Relaxed surfaces of Ni3Zn4Ir2GeSb (Cmmm)

Miller indices refer to the conventional cell with roughly a = 4.2 Å, b = 36.8 Å, c = 4.2 Å. A slab's termination, or an adsorbate's site, needn't be the most stable one. Unless it was free, the lattice is the bulk crystal's, which may come from another functional.

A (010) slab (2 Ge, 4 Ir, 6 Ni, 2 Sb and 8 Zn atoms), relaxed in r2SCAN:
22
Lattice="4.1715 0 0 0 4.1737 0 0 0 29.2275" pbc="T T F"
Sb 2.086 0 7.164
Ge 0 2.087 7.346
Ir 0 0 8.934
Ir 2.086 2.087 8.933
Zn 2.086 0 10.552
Zn 0 2.087 10.551
Ni 0 0 11.918
Ni 2.086 2.087 11.918
Zn 2.086 0 13.261
Zn 0 2.087 13.261
Ni 0 0 14.614
Ni 2.086 2.087 14.614
Zn 2.086 0 15.967
Zn 0 2.087 15.966
Ni 0 0 17.31
Ni 2.086 2.087 17.31
Zn 2.086 0 18.675
Zn 0 2.087 18.676
Ir 0 0 20.294
Ir 2.086 2.087 20.294
Ge 0 2.087 21.881
Sb 2.086 0 22.064

A (010) slab with H added as an adsorbate (8 Ge, 1 H, 16 Ir, 24 Ni, 8 Sb and 32 Zn atoms), relaxed in r2SCAN with the first 48 atoms held:
89
Lattice="0 8.3475 0 -8.3431 -4.1737 0 0 0 29.2275" pbc="T T F"
Sb -6.257 0 5.914
Sb -2.086 0 5.914
Sb -6.257 4.174 5.914
Sb -2.086 4.174 5.914
Ge -4.172 -2.087 6.096
Ge -4.172 2.087 6.096
Ge 0 2.087 6.096
Ge 0 6.261 6.096
Ir -6.257 -2.087 7.683
Ir -4.172 0 7.684
Ir 0 0 7.684
Ir -6.257 2.087 7.683
Ir -2.086 2.087 7.683
Ir -4.172 4.174 7.684
Ir 0 4.174 7.684
Ir -2.086 6.261 7.683
Zn -4.172 -2.087 9.301
Zn -6.257 0 9.302
Zn -2.086 0 9.302
Zn -4.172 2.087 9.301
Zn 0 2.087 9.301
Zn -6.257 4.174 9.302
Zn -2.086 4.174 9.302
Zn 0 6.261 9.301
Ni -6.257 -2.087 10.668
Ni -4.172 0 10.668
Ni 0 0 10.668
Ni -6.257 2.087 10.668
Ni -2.086 2.087 10.668
Ni -4.172 4.174 10.668
Ni 0 4.174 10.668
Ni -2.086 6.261 10.668
Zn -4.172 -2.087 12.011
Zn -6.257 0 12.011
Zn -2.086 0 12.011
Zn -4.172 2.087 12.011
Zn 0 2.087 12.011
Zn -6.257 4.174 12.011
Zn -2.086 4.174 12.011
Zn 0 6.261 12.011
Ni -6.257 -2.087 13.364
Ni -4.172 0 13.364
Ni 0 0 13.364
Ni -6.257 2.087 13.364
Ni -2.086 2.087 13.364
Ni -4.172 4.174 13.364
Ni 0 4.174 13.364
Ni -2.086 6.261 13.364
Zn -4.171 -2.087 14.711
Zn -6.258 -0.001 14.712
Zn -2.085 -0.001 14.712
Zn -8.34 2.087 14.712
Zn -4.171 2.087 14.708
Zn -0.003 2.087 14.712
Zn -6.258 4.175 14.712
Zn -2.085 4.175 14.712
Ni -6.268 -2.086 16.06
Ni -4.171 0.004 16.056
Ni 0 0.001 16.056
Ni -6.251 2.087 16.052
Ni -2.091 2.087 16.052
Ni -4.171 4.17 16.057
Ni 0 4.174 16.056
Ni -2.075 6.261 16.061
Zn -4.171 -2.086 17.387
Zn -6.257 0.001 17.418
Zn -2.086 0.001 17.418
Zn -8.323 2.087 17.417
Zn -4.171 2.087 17.408
Zn -0.019 2.088 17.417
Zn -6.257 4.174 17.417
Zn -2.086 4.174 17.418
Ir 0 0.001 19.041
Ir -6.244 2.088 19.045
Ir -2.098 2.087 19.045
Ir 0.001 4.174 19.041
Ir -6.283 -2.086 19.055
Ir -4.171 0.021 19.058
Ir -4.171 4.154 19.058
Ir -2.059 6.261 19.055
Ge -4.171 -2.087 20.32
Ge -8.338 -2.086 20.647
Ge -0.004 6.261 20.647
Ge -4.171 2.087 20.679
Sb -6.286 0.036 20.815
Sb -2.056 0.035 20.815
Sb -6.287 4.138 20.815
Sb -2.056 4.139 20.815
H -4.173 6.258 21.857

A (010) slab with CO added as an adsorbate (1 C, 8 Ge, 16 Ir, 24 Ni, 1 O, 8 Sb and 32 Zn atoms), relaxed in r2SCAN with the first 48 atoms held:
90
Lattice="0 8.3475 0 -8.3431 -4.1737 0 0 0 29.2275" pbc="T T F"
Sb -6.257 0 5.914
Sb -2.086 0 5.914
Sb -6.257 4.174 5.914
Sb -2.086 4.174 5.914
Ge -4.172 -2.087 6.096
Ge -4.172 2.087 6.096
Ge 0 2.087 6.096
Ge 0 6.261 6.096
Ir -6.257 -2.087 7.683
Ir -4.172 0 7.684
Ir 0 0 7.684
Ir -6.257 2.087 7.683
Ir -2.086 2.087 7.683
Ir -4.172 4.174 7.684
Ir 0 4.174 7.684
Ir -2.086 6.261 7.683
Zn -4.172 -2.087 9.301
Zn -6.257 0 9.302
Zn -2.086 0 9.302
Zn -4.172 2.087 9.301
Zn 0 2.087 9.301
Zn -6.257 4.174 9.302
Zn -2.086 4.174 9.302
Zn 0 6.261 9.301
Ni -6.257 -2.087 10.668
Ni -4.172 0 10.668
Ni 0 0 10.668
Ni -6.257 2.087 10.668
Ni -2.086 2.087 10.668
Ni -4.172 4.174 10.668
Ni 0 4.174 10.668
Ni -2.086 6.261 10.668
Zn -4.172 -2.087 12.011
Zn -6.257 0 12.011
Zn -2.086 0 12.011
Zn -4.172 2.087 12.011
Zn 0 2.087 12.011
Zn -6.257 4.174 12.011
Zn -2.086 4.174 12.011
Zn 0 6.261 12.011
Ni -6.257 -2.087 13.364
Ni -4.172 0 13.364
Ni 0 0 13.364
Ni -6.257 2.087 13.364
Ni -2.086 2.087 13.364
Ni -4.172 4.174 13.364
Ni 0 4.174 13.364
Ni -2.086 6.261 13.364
Zn -4.171 -2.087 14.714
Zn -6.257 0 14.715
Zn -2.086 0 14.715
Zn -4.171 2.087 14.714
Zn 0 2.087 14.714
Zn -6.257 4.174 14.715
Zn -2.086 4.174 14.715
Zn 0 6.261 14.714
Ni -6.257 -2.087 16.058
Ni -4.171 0 16.057
Ni 0 0 16.057
Ni -6.257 2.087 16.058
Ni -2.086 2.087 16.058
Ni -4.172 4.174 16.057
Ni 0 4.174 16.057
Ni -2.086 6.261 16.058
Zn -4.172 -2.087 17.424
Zn -6.258 0 17.424
Zn -2.085 0 17.424
Zn -4.172 2.087 17.424
Zn 0 2.087 17.424
Zn -6.257 4.174 17.425
Zn -2.085 4.174 17.423
Zn 0 6.261 17.424
Ir -8.342 -4.174 19.045
Ir -6.257 -2.087 19.042
Ir -4.172 0 19.041
Ir -6.257 2.087 19.042
Ir -2.085 2.087 19.041
Ir -4.171 4.174 19.04
Ir 0 4.174 19.042
Ir -2.085 6.26 19.042
Ge -4.172 2.088 20.626
Ge 0 2.087 20.629
Ge -4.172 6.26 20.626
Ge 0 6.261 20.629
Sb -6.257 0 20.812
Sb -2.087 0 20.809
Sb -6.255 4.174 20.816
Sb -2.085 4.174 20.812
C -0.13 -0.046 24.372
O -1.028 -0.141 25.046
